Relaxed structures from a DFT study of the fcc Ir(111) / 4 atomic planes of hcp Ti(0001) / fcc Ir(111) junction

They can include metastable forms and reference structures, such as a clean host or a free molecule. Learned potentials proposed many of the starting structures, and made any amorphous part.

The stack (Ir160Ti52), relaxed in r2SCAN under constraints:
212
Lattice="10.7785 0 0 -5.3892 9.3345 0 0 0 43" pbc="T T F"
Ir 0 1.556 6.5
Ir 2.695 1.556 6.5
Ir 5.389 1.556 6.5
Ir 8.084 1.556 6.5
Ir -1.347 3.889 6.5
Ir 1.347 3.889 6.5
Ir 4.042 3.889 6.5
Ir 6.737 3.889 6.5
Ir -2.695 6.223 6.5
Ir 0 6.223 6.5
Ir 2.695 6.223 6.5
Ir 5.389 6.223 6.5
Ir -4.042 8.557 6.5
Ir -1.347 8.557 6.5
Ir 1.347 8.557 6.5
Ir 4.042 8.557 6.5
Ir 1.347 0.778 8.73
Ir 4.042 0.778 8.73
Ir 6.737 0.778 8.73
Ir 9.431 0.778 8.73
Ir 0 3.111 8.73
Ir 2.695 3.111 8.73
Ir 5.389 3.111 8.73
Ir 8.084 3.111 8.73
Ir -1.347 5.445 8.73
Ir 1.347 5.445 8.73
Ir 4.042 5.445 8.73
Ir 6.737 5.445 8.73
Ir -2.695 7.779 8.73
Ir 0 7.779 8.73
Ir 2.695 7.779 8.73
Ir 5.389 7.779 8.73
Ir 0.007 0.006 10.941
Ir 5.389 0.001 10.926
Ir 8.093 0.011 10.93
Ir -1.347 2.338 10.942
Ir 1.342 2.332 10.943
Ir 4.027 2.338 10.931
Ir 6.729 2.337 10.931
Ir 0.002 4.663 10.942
Ir 2.686 4.671 10.941
Ir 5.382 4.668 10.938
Ir 8.085 4.659 10.941
Ir -4.039 6.996 10.937
Ir -1.344 6.987 10.931
Ir 1.353 7.006 10.93
Ir 4.045 7.007 10.937
Ir -2.694 9.328 10.931
Ir 5.353 1.564 13.13
Ir -1.341 8.522 13.13
Ir 1.371 8.58 13.128
Ir 2.676 1.535 13.163
Ir -0.008 1.552 13.186
Ir 8.074 1.58 13.16
Ir -1.349 3.896 13.186
Ir 1.352 3.886 13.185
Ir 4.024 3.905 13.158
Ir 6.706 3.891 13.168
Ir -2.702 6.2 13.157
Ir 0.024 6.217 13.158
Ir 2.711 6.247 13.166
Ir 5.388 6.223 13.152
Ir -4.031 8.529 13.169
Ir 4.064 8.563 13.156
Ir 0.067 7.785 15.349
Ir 4.013 0.715 15.362
Ir 6.693 0.83 15.351
Ir 2.723 7.862 15.446
Ir 1.324 0.753 15.487
Ir 9.395 0.843 15.473
Ir 2.656 3.051 15.47
Ir 5.304 3.098 15.453
Ir 8.068 3.143 15.488
Ir -1.276 5.443 15.465
Ir 1.381 5.44 15.481
Ir 6.712 5.418 15.475
Ir 4.028 5.48 15.474
Ir -2.642 7.712 15.45
Ir 5.422 7.776 15.478
Ir -0.001 3.113 15.565
Ti 7.168 0.306 17.624
Ti 4.257 1.409 17.63
Ti 6.37 3.342 17.624
Ti 3.348 4.161 17.591
Ti -2.571 5.505 17.593
Ti 5.396 6.237 17.623
Ti 2.386 6.832 17.614
Ti -0.637 7.68 17.62
Ti -3.363 8.539 17.624
Ti 4.625 9.04 17.602
Ti 1.295 2.036 17.658
Ti 9.187 2.542 17.659
Ti 0.29 4.793 17.652
Ti 5.384 0.018 19.865
Ti 2.536 0.755 19.894
Ti -0.38 1.421 19.889
Ti 7.439 2.124 19.902
Ti 4.567 2.96 19.924
Ti 1.672 3.658 19.876
Ti -1.286 4.3 19.881
Ti 6.632 5.016 19.927
Ti 3.732 5.787 19.913
Ti 0.795 6.517 19.878
Ti -2.118 7.164 19.905
Ti 5.836 7.909 19.924
Ti 2.953 8.604 19.906
Ti 7.047 0.42 22.193
Ti 4.158 1.259 22.22
Ti 1.216 1.954 22.238
Ti 9.08 2.616 22.228
Ti 3.268 4.116 22.21
Ti 0.378 4.798 22.185
Ti -2.439 5.552 22.212
Ti 5.431 6.209 22.242
Ti 2.503 6.925 22.193
Ti -0.414 7.708 22.181
Ti -3.277 8.416 22.245
Ti 6.227 3.363 22.269
Ti 4.559 9.06 22.25
Ti 0.824 6.478 24.45
Ti 5.233 0.075 24.489
Ti 2.413 0.833 24.488
Ti -0.454 1.338 24.488
Ti 7.383 1.951 24.492
Ti 4.415 3.063 24.494
Ti 1.571 3.661 24.509
Ti -1.217 4.154 24.492
Ti 6.862 5.068 24.499
Ti 3.868 5.869 24.501
Ti -1.987 7.247 24.518
Ti 5.932 7.934 24.496
Ti 2.905 8.531 24.519
Ir 3.559 0.2 26.629
Ir 0.829 0.262 26.605
Ir 8.927 0.347 26.634
Ir 2.241 2.541 26.632
Ir -0.48 2.656 26.629
Ir 0.817 4.957 26.627
Ir -3.292 7.234 26.639
Ir 2.158 7.239 26.632
Ir -0.487 7.26 26.631
Ir 4.799 7.266 26.635
Ir 6.294 0.257 26.664
Ir 3.479 4.866 26.67
Ir -1.897 5 26.665
Ir 4.93 2.544 26.76
Ir 7.582 2.676 26.753
Ir 6.141 4.908 26.763
Ir -0.503 1.049 28.945
Ir 2.177 1.021 28.944
Ir 0.843 3.362 28.939
Ir -0.526 5.721 28.935
Ir 2.168 5.693 28.936
Ir -4.577 8.049 28.946
Ir -1.882 8.034 28.941
Ir 0.845 8.042 28.936
Ir 3.526 8.059 28.942
Ir 4.882 1.006 28.964
Ir 7.592 1.064 28.961
Ir 3.53 3.338 28.963
Ir -1.841 3.399 28.962
Ir 6.219 3.373 28.995
Ir -3.246 5.718 28.963
Ir 4.835 5.715 28.966
Ir 0.836 1.819 31.175
Ir 3.528 1.804 31.179
Ir 6.224 1.815 31.185
Ir 8.925 1.829 31.179
Ir 2.181 4.149 31.177
Ir -0.508 4.159 31.175
Ir 4.867 4.152 31.185
Ir 7.569 4.158 31.186
Ir -1.868 6.484 31.177
Ir 0.83 6.485 31.173
Ir 3.513 6.491 31.177
Ir 6.205 6.491 31.179
Ir -3.213 8.814 31.175
Ir -0.515 8.808 31.176
Ir 2.178 8.824 31.178
Ir 4.868 8.824 31.176
Ir 0.831 0.263 33.384
Ir 3.525 0.263 33.384
Ir 6.22 0.263 33.384
Ir 8.915 0.263 33.384
Ir -0.517 2.596 33.384
Ir 2.178 2.596 33.384
Ir 4.873 2.596 33.384
Ir 7.567 2.596 33.384
Ir -1.864 4.93 33.384
Ir 0.831 4.93 33.384
Ir 3.525 4.93 33.384
Ir 6.22 4.93 33.384
Ir -3.211 7.263 33.384
Ir -0.517 7.263 33.384
Ir 2.178 7.263 33.384
Ir 4.873 7.263 33.384
Ir -0.517 1.04 35.615
Ir 2.178 1.04 35.615
Ir 4.873 1.04 35.615
Ir 7.567 1.04 35.615
Ir -1.864 3.374 35.615
Ir 0.831 3.374 35.615
Ir 3.525 3.374 35.615
Ir 6.22 3.374 35.615
Ir -3.211 5.708 35.615
Ir -0.517 5.708 35.615
Ir 2.178 5.708 35.615
Ir 4.873 5.708 35.615
Ir -4.559 8.041 35.615
Ir -1.864 8.041 35.615
Ir 0.831 8.041 35.615
Ir 3.525 8.041 35.615

The stack (Ir160Ti52), relaxed in r2SCAN under constraints:
212
Lattice="10.7785 0 0 -5.3892 9.3345 0 0 0 43" pbc="T T F"
Ir 0 1.556 6.5
Ir 2.695 1.556 6.5
Ir 5.389 1.556 6.5
Ir 8.084 1.556 6.5
Ir -1.347 3.889 6.5
Ir 1.347 3.889 6.5
Ir 4.042 3.889 6.5
Ir 6.737 3.889 6.5
Ir -2.695 6.223 6.5
Ir 0 6.223 6.5
Ir 2.695 6.223 6.5
Ir 5.389 6.223 6.5
Ir -4.042 8.557 6.5
Ir -1.347 8.557 6.5
Ir 1.347 8.557 6.5
Ir 4.042 8.557 6.5
Ir 1.347 0.778 8.73
Ir 4.042 0.778 8.73
Ir 6.737 0.778 8.73
Ir 9.431 0.778 8.73
Ir 0 3.111 8.73
Ir 2.695 3.111 8.73
Ir 5.389 3.111 8.73
Ir 8.084 3.111 8.73
Ir -1.347 5.445 8.73
Ir 1.347 5.445 8.73
Ir 4.042 5.445 8.73
Ir 6.737 5.445 8.73
Ir -2.695 7.779 8.73
Ir 0 7.779 8.73
Ir 2.695 7.779 8.73
Ir 5.389 7.779 8.73
Ir 0.004 0.007 10.936
Ir 8.091 0.008 10.931
Ir -1.338 2.345 10.931
Ir 1.353 2.338 10.941
Ir 4.043 2.325 10.931
Ir 6.736 2.335 10.93
Ir 0 4.67 10.941
Ir 2.689 4.667 10.941
Ir 5.374 4.672 10.931
Ir 8.075 4.671 10.931
Ir -1.346 6.993 10.94
Ir 1.349 6.999 10.94
Ir 4.033 7.005 10.94
Ir 6.728 7.002 10.937
Ir -2.691 9.327 10.937
Ir 0.004 9.321 10.93
Ir 5.396 1.523 13.131
Ir 8.107 1.581 13.134
Ir 6.701 3.897 13.132
Ir 2.704 1.529 13.163
Ir 0.019 1.563 13.162
Ir -1.358 3.913 13.166
Ir 1.341 3.884 13.182
Ir 4.021 3.87 13.16
Ir -2.724 6.225 13.163
Ir -0.003 6.229 13.18
Ir 2.698 6.223 13.18
Ir 5.369 6.237 13.16
Ir -1.352 8.533 13.16
Ir -4.045 8.556 13.165
Ir 1.371 8.555 13.162
Ir 4.056 8.578 13.163
Ir 4.101 0.705 15.446
Ir 6.807 0.791 15.365
Ir 5.353 3.045 15.358
Ir 8.037 3.177 15.376
Ir 6.639 5.43 15.444
Ir 1.393 0.772 15.484
Ir 9.463 0.868 15.45
Ir 2.684 3.085 15.486
Ir -0.022 3.182 15.462
Ir 1.344 5.446 15.533
Ir 3.987 5.391 15.453
Ir -1.361 5.467 15.485
Ir -2.723 7.738 15.48
Ir 0.072 7.763 15.454
Ir 2.716 7.786 15.486
Ir 5.366 7.821 15.481
Ti 6.106 0.651 17.63
Ti 3.323 1.508 17.613
Ti 0.507 1.989 17.588
Ti 8.489 2.574 17.63
Ti 5.651 3.688 17.621
Ti -3.03 5.689 17.601
Ti 4.77 6.416 17.577
Ti -1.206 7.887 17.581
Ti -4.032 8.545 17.609
Ti 3.776 9.093 17.606
Ti 2.629 4.329 17.66
Ti -0.244 4.866 17.664
Ti 1.668 7.078 17.661
Ti 6.366 6.837 19.846
Ti 0.076 0.382 19.851
Ti 7.951 1.054 19.893
Ti 5.072 1.894 19.89
Ti 2.14 2.574 19.912
Ti -0.719 3.241 19.916
Ti 7.233 3.988 19.883
Ti 4.28 4.721 19.9
Ti 1.351 5.427 19.944
Ti -1.512 6.183 19.901
Ti 3.435 7.521 19.901
Ti 0.501 8.308 19.92
Ti -2.368 9.064 19.855
Ti 6.316 0.647 22.236
Ti 3.478 1.382 22.221
Ti 0.571 2.046 22.232
Ti 8.395 2.735 22.217
Ti 5.513 3.578 22.193
Ti 2.624 4.284 22.24
Ti -0.349 4.925 22.242
Ti -3.21 5.643 22.195
Ti 4.67 6.413 22.197
Ti 1.735 7.15 22.234
Ti -1.189 7.791 22.204
Ti -4.011 8.539 22.181
Ti 3.889 9.228 22.196
Ti 0.164 0.34 24.508
Ti 8.088 0.915 24.484
Ti 5.199 2.031 24.488
Ti 2.241 2.676 24.463
Ti -0.651 3.172 24.462
Ti 7.318 3.954 24.493
Ti 4.307 4.798 24.52
Ti 1.242 5.425 24.459
Ti -1.626 6.123 24.52
Ti 6.342 6.874 24.484
Ti 3.34 7.467 24.5
Ti 0.302 8.291 24.487
Ti -2.438 9.166 24.482
Ir 2.281 1.426 26.632
Ir -0.43 1.519 26.639
Ir 3.604 3.729 26.648
Ir -1.754 3.83 26.627
Ir 0.948 3.791 26.553
Ir -3.116 6.097 26.639
Ir -0.325 6.125 26.644
Ir 2.327 6.121 26.631
Ir 4.976 6.157 26.636
Ir -4.406 8.45 26.633
Ir 7.647 1.521 26.746
Ir 6.253 3.78 26.666
Ir -1.689 8.395 26.66
Ir 3.674 8.539 26.661
Ir 4.967 1.401 26.772
Ir 1.016 8.472 26.754
Ir 0.944 2.231 28.927
Ir -0.396 4.577 28.929
Ir 2.302 4.567 28.929
Ir 7.657 4.572 28.945
Ir 3.661 6.927 28.946
Ir -3.081 9.208 28.946
Ir 3.626 2.216 28.957
Ir 6.307 2.246 28.983
Ir 9.027 2.26 28.95
Ir 4.973 4.586 28.958
Ir -1.75 6.881 28.954
Ir 0.976 6.902 28.951
Ir 6.338 6.903 28.96
Ir -0.389 9.204 28.985
Ir 5.014 9.241 28.955
Ir 2.323 9.262 28.981
Ir 0.958 0.686 31.173
Ir 3.646 0.673 31.183
Ir 6.342 0.682 31.188
Ir 9.045 0.692 31.182
Ir -0.395 3.018 31.171
Ir 2.293 3.013 31.173
Ir 4.979 3.019 31.183
Ir 7.682 3.018 31.183
Ir -1.742 5.339 31.172
Ir 0.953 5.345 31.172
Ir 6.334 5.349 31.176
Ir 3.637 5.352 31.174
Ir -3.087 7.675 31.177
Ir -0.392 7.668 31.183
Ir 2.304 7.687 31.183
Ir 4.996 7.688 31.177
Ir -0.395 1.458 33.384
Ir 2.299 1.458 33.384
Ir 4.994 1.458 33.384
Ir 7.689 1.458 33.384
Ir -1.743 3.792 33.384
Ir 0.952 3.792 33.384
Ir 3.647 3.792 33.384
Ir 6.341 3.792 33.384
Ir -3.09 6.125 33.384
Ir -0.395 6.125 33.384
Ir 2.299 6.125 33.384
Ir 4.994 6.125 33.384
Ir -4.437 8.459 33.384
Ir -1.743 8.459 33.384
Ir 0.952 8.459 33.384
Ir 3.647 8.459 33.384
Ir 0.952 2.236 35.614
Ir 3.647 2.236 35.614
Ir 6.341 2.236 35.614
Ir 9.036 2.236 35.614
Ir -0.395 4.569 35.614
Ir 2.299 4.569 35.614
Ir 4.994 4.569 35.614
Ir 7.689 4.569 35.614
Ir -1.743 6.903 35.614
Ir 0.952 6.903 35.614
Ir 3.647 6.903 35.614
Ir 6.341 6.903 35.614
Ir -3.09 9.237 35.614
Ir -0.395 9.237 35.614
Ir 2.299 9.237 35.614
Ir 4.994 9.237 35.614

The stack (Ir160Ti52), relaxed in r2SCAN under constraints:
212
Lattice="10.7785 0 0 -5.3892 9.3345 0 0 0 43" pbc="T T F"
Ir 0 1.556 6.5
Ir 2.695 1.556 6.5
Ir 5.389 1.556 6.5
Ir 8.084 1.556 6.5
Ir -1.347 3.889 6.5
Ir 1.347 3.889 6.5
Ir 4.042 3.889 6.5
Ir 6.737 3.889 6.5
Ir -2.695 6.223 6.5
Ir 0 6.223 6.5
Ir 2.695 6.223 6.5
Ir 5.389 6.223 6.5
Ir -4.042 8.557 6.5
Ir -1.347 8.557 6.5
Ir 1.347 8.557 6.5
Ir 4.042 8.557 6.5
Ir 1.347 0.778 8.73
Ir 4.042 0.778 8.73
Ir 6.737 0.778 8.73
Ir 9.431 0.778 8.73
Ir 0 3.111 8.73
Ir 2.695 3.111 8.73
Ir 5.389 3.111 8.73
Ir 8.084 3.111 8.73
Ir -1.347 5.445 8.73
Ir 1.347 5.445 8.73
Ir 4.042 5.445 8.73
Ir 6.737 5.445 8.73
Ir -2.695 7.779 8.73
Ir 0 7.779 8.73
Ir 2.695 7.779 8.73
Ir 5.389 7.779 8.73
Ir 5.381 0.003 10.941
Ir 8.076 0.002 10.937
Ir -1.345 2.329 10.937
Ir 1.351 2.32 10.931
Ir 4.047 2.338 10.929
Ir 6.739 2.34 10.936
Ir -2.688 4.673 10.94
Ir 0.001 4.661 10.931
Ir 2.694 4.667 10.925
Ir 5.398 4.678 10.929
Ir -4.041 7.005 10.941
Ir -1.352 7 10.942
Ir 1.332 7.005 10.93
Ir 4.034 7.005 10.93
Ir -2.693 9.331 10.942
Ir 5.39 9.327 10.941
Ir 1.354 3.854 13.131
Ir 4.064 3.911 13.126
Ir 2.659 6.231 13.126
Ir -0.008 1.534 13.158
Ir 2.717 1.55 13.161
Ir 5.404 1.579 13.167
Ir 8.082 1.556 13.151
Ir -1.336 3.863 13.168
Ir 6.758 3.896 13.153
Ir -2.701 6.22 13.185
Ir -0.018 6.202 13.162
Ir 5.379 6.248 13.154
Ir -4.046 8.564 13.187
Ir -1.344 8.553 13.186
Ir 1.329 8.571 13.158
Ir 4.01 8.559 13.166
Ir 4 5.496 15.336
Ir 2.764 3.117 15.36
Ir 5.418 3.195 15.444
Ir 1.322 5.383 15.361
Ir 1.414 0.776 15.47
Ir 4.074 0.769 15.487
Ir 6.719 0.811 15.474
Ir 9.405 0.752 15.473
Ir 0.052 3.046 15.457
Ir 8.117 3.111 15.474
Ir -1.37 5.421 15.49
Ir 6.7 5.512 15.463
Ir -0.039 7.718 15.476
Ir 2.609 7.763 15.456
Ir 5.367 7.81 15.488
Ir -2.697 7.781 15.57
Ti 0.106 0.845 17.601
Ti 8.065 1.576 17.613
Ti 5.051 2.181 17.617
Ti 2.034 3.022 17.625
Ti -0.688 3.872 17.625
Ti 7.294 4.378 17.593
Ti 4.446 4.981 17.616
Ti 1.528 6.091 17.633
Ti 3.65 8.027 17.631
Ti 0.619 8.842 17.605
Ti 2.963 0.134 17.662
Ti -1.417 6.708 17.663
Ti 6.476 7.221 17.656
Ti 9.296 0.385 19.93
Ti 6.399 1.128 19.913
Ti 3.468 1.849 19.891
Ti 0.562 2.496 19.928
Ti 8.503 3.257 19.918
Ti 5.624 3.95 19.9
Ti 2.673 4.692 19.863
Ti -0.177 5.42 19.901
Ti -3.095 6.097 19.882
Ti 4.723 6.802 19.889
Ti 1.839 7.629 19.924
Ti -1.059 8.327 19.893
Ti -4.021 8.983 19.896
Ti 3.037 0.128 22.231
Ti 8.006 1.609 22.221
Ti 5.123 2.29 22.196
Ti 2.298 3.056 22.199
Ti -0.605 3.714 22.237
Ti 7.253 4.425 22.203
Ti 4.339 5.187 22.183
Ti 1.479 5.911 22.237
Ti -1.465 6.567 22.245
Ti 6.407 7.256 22.201
Ti 3.512 8.087 22.234
Ti 0.177 0.863 22.278
Ti 0.566 8.791 22.253
Ti 9.147 0.556 24.507
Ti 6.308 1.163 24.525
Ti 3.518 1.657 24.504
Ti 0.827 2.561 24.504
Ti 8.618 3.369 24.505
Ti 5.575 3.981 24.462
Ti 2.76 4.741 24.516
Ti -0.1 5.435 24.495
Ti -3.121 6.037 24.519
Ti 4.594 6.899 24.489
Ti 1.761 7.664 24.499
Ti -1.105 8.179 24.492
Ti -4.042 8.784 24.495
Ir 6.991 0.065 26.647
Ir 4.272 0.179 26.635
Ir 5.565 2.482 26.638
Ir -1.232 4.793 26.64
Ir 1.459 4.762 26.642
Ir 4.259 4.787 26.637
Ir 6.905 4.766 26.641
Ir 0.186 7.12 26.612
Ir 2.923 7.064 26.636
Ir -2.495 7.206 26.636
Ir 8.227 2.391 26.68
Ir 2.851 2.528 26.672
Ir 5.649 7.12 26.666
Ir 9.679 0.075 26.776
Ir 1.553 0.206 26.752
Ir 0.112 2.439 26.771
Ir 5.591 0.888 28.949
Ir 4.222 3.248 28.943
Ir 6.915 3.22 28.945
Ir -2.505 5.586 28.949
Ir 2.867 5.563 28.947
Ir 5.593 5.57 28.944
Ir 0.191 0.903 29.004
Ir 2.907 0.926 28.969
Ir 8.279 0.865 28.974
Ir -1.196 3.243 28.975
Ir 1.503 3.247 28.97
Ir 0.171 5.577 28.953
Ir -3.827 7.927 28.968
Ir -1.145 7.91 28.951
Ir 1.536 7.882 28.954
Ir 4.242 7.87 28.973
Ir 1.54 1.686 31.193
Ir 4.24 1.687 31.182
Ir 6.929 1.677 31.185
Ir 9.615 1.68 31.193
Ir 0.176 4.018 31.186
Ir 2.88 4.013 31.184
Ir 5.578 4.013 31.18
Ir 8.261 4.019 31.184
Ir 1.536 6.342 31.182
Ir 4.233 6.336 31.183
Ir -1.162 6.351 31.183
Ir 6.926 6.352 31.184
Ir -2.495 8.69 31.186
Ir 0.194 8.681 31.182
Ir 2.887 8.666 31.187
Ir 5.583 8.678 31.192
Ir 1.538 0.124 33.39
Ir 4.232 0.124 33.39
Ir 6.927 0.124 33.39
Ir 9.621 0.124 33.39
Ir 0.19 2.458 33.39
Ir 2.885 2.458 33.39
Ir 5.579 2.458 33.39
Ir 8.274 2.458 33.39
Ir -1.157 4.791 33.39
Ir 1.538 4.791 33.39
Ir 4.232 4.791 33.39
Ir 6.927 4.791 33.39
Ir -2.504 7.125 33.39
Ir 0.19 7.125 33.39
Ir 2.885 7.125 33.39
Ir 5.579 7.125 33.39
Ir 0.19 0.902 35.621
Ir 2.885 0.902 35.621
Ir 5.579 0.902 35.621
Ir 8.274 0.902 35.621
Ir -1.157 3.236 35.621
Ir 1.538 3.236 35.621
Ir 4.232 3.236 35.621
Ir 6.927 3.236 35.621
Ir -2.504 5.569 35.621
Ir 0.19 5.569 35.621
Ir 2.885 5.569 35.621
Ir 5.579 5.569 35.621
Ir -3.852 7.903 35.621
Ir -1.157 7.903 35.621
Ir 1.538 7.903 35.621
Ir 4.232 7.903 35.621

The stack (Ir160Ti52), relaxed in r2SCAN under constraints:
212
Lattice="10.7785 0 0 -5.3892 9.3345 0 0 0 43" pbc="T T F"
Ir 0 1.556 6.5
Ir 2.695 1.556 6.5
Ir 5.389 1.556 6.5
Ir 8.084 1.556 6.5
Ir -1.347 3.889 6.5
Ir 1.347 3.889 6.5
Ir 4.042 3.889 6.5
Ir 6.737 3.889 6.5
Ir -2.695 6.223 6.5
Ir 0 6.223 6.5
Ir 2.695 6.223 6.5
Ir 5.389 6.223 6.5
Ir -4.042 8.557 6.5
Ir -1.347 8.557 6.5
Ir 1.347 8.557 6.5
Ir 4.042 8.557 6.5
Ir 1.347 0.778 8.73
Ir 4.042 0.778 8.73
Ir 6.737 0.778 8.73
Ir 9.431 0.778 8.73
Ir 0 3.111 8.73
Ir 2.695 3.111 8.73
Ir 5.389 3.111 8.73
Ir 8.084 3.111 8.73
Ir -1.347 5.445 8.73
Ir 1.347 5.445 8.73
Ir 4.042 5.445 8.73
Ir 6.737 5.445 8.73
Ir -2.695 7.779 8.73
Ir 0 7.779 8.73
Ir 2.695 7.779 8.73
Ir 5.389 7.779 8.73
Ir 5.389 0.004 10.936
Ir 8.079 0.005 10.938
Ir -1.342 2.335 10.939
Ir 1.35 2.32 10.936
Ir 4.045 2.329 10.93
Ir 6.747 2.344 10.934
Ir -2.686 4.675 10.938
Ir 0.003 4.665 10.938
Ir 2.689 4.666 10.93
Ir 5.39 4.673 10.929
Ir -1.348 7 10.941
Ir 1.335 7.005 10.939
Ir 4.027 7.006 10.936
Ir 6.732 6.999 10.936
Ir -2.693 9.323 10.938
Ir 5.387 9.33 10.939
Ir 2.702 1.522 13.15
Ir 4.039 3.887 13.12
Ir 6.759 3.915 13.148
Ir 2.658 6.229 13.15
Ir 5.354 6.233 13.149
Ir -0.001 1.538 13.169
Ir 5.414 1.578 13.151
Ir 8.098 1.565 13.168
Ir -1.335 3.879 13.173
Ir 1.352 3.854 13.154
Ir -2.705 6.237 13.178
Ir -0.01 6.209 13.179
Ir -4.061 8.549 13.171
Ir -1.333 8.557 13.177
Ir 1.349 8.573 13.173
Ir 4.024 8.565 13.167
Ir 4.119 0.769 15.444
Ir 2.753 3.054 15.366
Ir 5.406 3.187 15.35
Ir 3.965 5.418 15.353
Ir 6.701 5.515 15.448
Ir 1.374 0.714 15.48
Ir 9.428 0.781 15.504
Ir 6.75 0.86 15.48
Ir 0.061 3.061 15.482
Ir 8.117 3.176 15.48
Ir 1.305 5.384 15.453
Ir -1.361 5.475 15.487
Ir 5.305 7.749 15.473
Ir -2.667 7.777 15.481
Ir -0.019 7.756 15.486
Ir 2.622 7.778 15.481
Ti 3.044 0.631 17.614
Ti 0.228 1.375 17.619
Ti 8.133 1.877 17.621
Ti 5.188 2.502 17.623
Ti 2.237 3.62 17.626
Ti -0.607 4.198 17.606
Ti 7.379 4.696 17.626
Ti 4.674 5.627 17.619
Ti 1.662 6.411 17.629
Ti -4.174 7.796 17.593
Ti 3.736 8.482 17.616
Ti 0.706 9.074 17.606
Ti -1.362 7.015 17.667
Ti 7.753 0.273 19.872
Ti 4.853 0.987 19.922
Ti 1.959 1.813 19.882
Ti -0.979 2.494 19.868
Ti 6.891 3.164 19.895
Ti 4.043 3.917 19.86
Ti 1.085 4.663 19.921
Ti -1.804 5.333 19.932
Ti 6.166 6.097 19.911
Ti 3.244 6.765 19.879
Ti 0.313 7.483 19.933
Ti -2.596 8.254 19.917
Ti 5.313 8.958 19.861
Ti 3.145 0.537 22.209
Ti 0.325 1.286 22.194
Ti 8.222 1.971 22.198
Ti 5.262 2.72 22.238
Ti 2.425 3.46 22.219
Ti -0.487 4.127 22.24
Ti 7.338 4.815 22.233
Ti 4.452 5.642 22.194
Ti 1.563 6.365 22.241
Ti -1.402 7.008 22.246
Ti -4.269 7.724 22.207
Ti 3.617 8.483 22.194
Ti 0.679 9.217 22.235
Ti 7.673 0.207 24.495
Ti 4.637 1.049 24.496
Ti 1.905 1.909 24.494
Ti -0.89 2.411 24.517
Ti 7.04 2.995 24.49
Ti 4.138 4.114 24.489
Ti 1.186 4.746 24.468
Ti -1.704 5.248 24.468
Ti 6.26 6.039 24.502
Ti 3.241 6.874 24.519
Ti 0.184 7.499 24.469
Ti -2.679 8.206 24.528
Ti 5.283 8.947 24.495
Ir -0.067 1.166 26.642
Ir 1.228 3.477 26.639
Ir -1.482 3.568 26.649
Ir -0.102 5.839 26.559
Ir -2.808 5.874 26.638
Ir -4.167 8.145 26.649
Ir 1.28 8.166 26.637
Ir 3.926 8.205 26.644
Ir 2.647 1.106 26.668
Ir 8.012 1.252 26.668
Ir 2.556 5.777 26.651
Ir 5.203 5.825 26.673
Ir -1.376 8.171 26.655
Ir 5.357 1.18 26.764
Ir 3.917 3.444 26.767
Ir 6.596 3.562 26.766
Ir -0.107 4.278 28.936
Ir -1.448 6.624 28.937
Ir 1.252 6.613 28.936
Ir 1.258 1.921 28.954
Ir 3.949 1.915 28.991
Ir 6.661 1.973 28.99
Ir 9.352 1.954 28.964
Ir 2.577 4.262 28.96
Ir 5.256 4.291 28.991
Ir 7.975 4.307 28.961
Ir 3.924 6.632 28.965
Ir 6.606 6.619 28.955
Ir -2.802 8.928 28.964
Ir -0.075 8.946 28.961
Ir 2.61 8.974 28.954
Ir 5.287 8.95 28.969
Ir 1.251 0.388 31.184
Ir 3.946 0.38 31.19
Ir 6.642 0.399 31.191
Ir 9.335 0.4 31.185
Ir -0.093 2.732 31.18
Ir 2.596 2.72 31.19
Ir 5.29 2.727 31.195
Ir 7.994 2.738 31.19
Ir -1.446 5.065 31.179
Ir 1.243 5.059 31.179
Ir 3.928 5.065 31.19
Ir 6.63 5.064 31.19
Ir -2.793 7.386 31.18
Ir -0.097 7.391 31.18
Ir 2.587 7.398 31.181
Ir 5.283 7.395 31.184
Ir -0.099 1.171 33.391
Ir 2.596 1.171 33.391
Ir 5.291 1.171 33.391
Ir 7.985 1.171 33.391
Ir -1.446 3.505 33.391
Ir 1.249 3.505 33.391
Ir 3.943 3.505 33.391
Ir 6.638 3.505 33.391
Ir -2.793 5.838 33.391
Ir -0.099 5.838 33.391
Ir 2.596 5.838 33.391
Ir 5.291 5.838 33.391
Ir -4.141 8.172 33.391
Ir -1.446 8.172 33.391
Ir 1.249 8.172 33.391
Ir 3.943 8.172 33.391
Ir 1.249 1.949 35.622
Ir 3.943 1.949 35.622
Ir 6.638 1.949 35.622
Ir 9.332 1.949 35.622
Ir -0.099 4.283 35.622
Ir 2.596 4.283 35.622
Ir 5.291 4.283 35.622
Ir 7.985 4.283 35.622
Ir -1.446 6.616 35.622
Ir 1.249 6.616 35.622
Ir 3.943 6.616 35.622
Ir 6.638 6.616 35.622
Ir -2.793 8.95 35.622
Ir -0.099 8.95 35.622
Ir 2.596 8.95 35.622
Ir 5.291 8.95 35.622
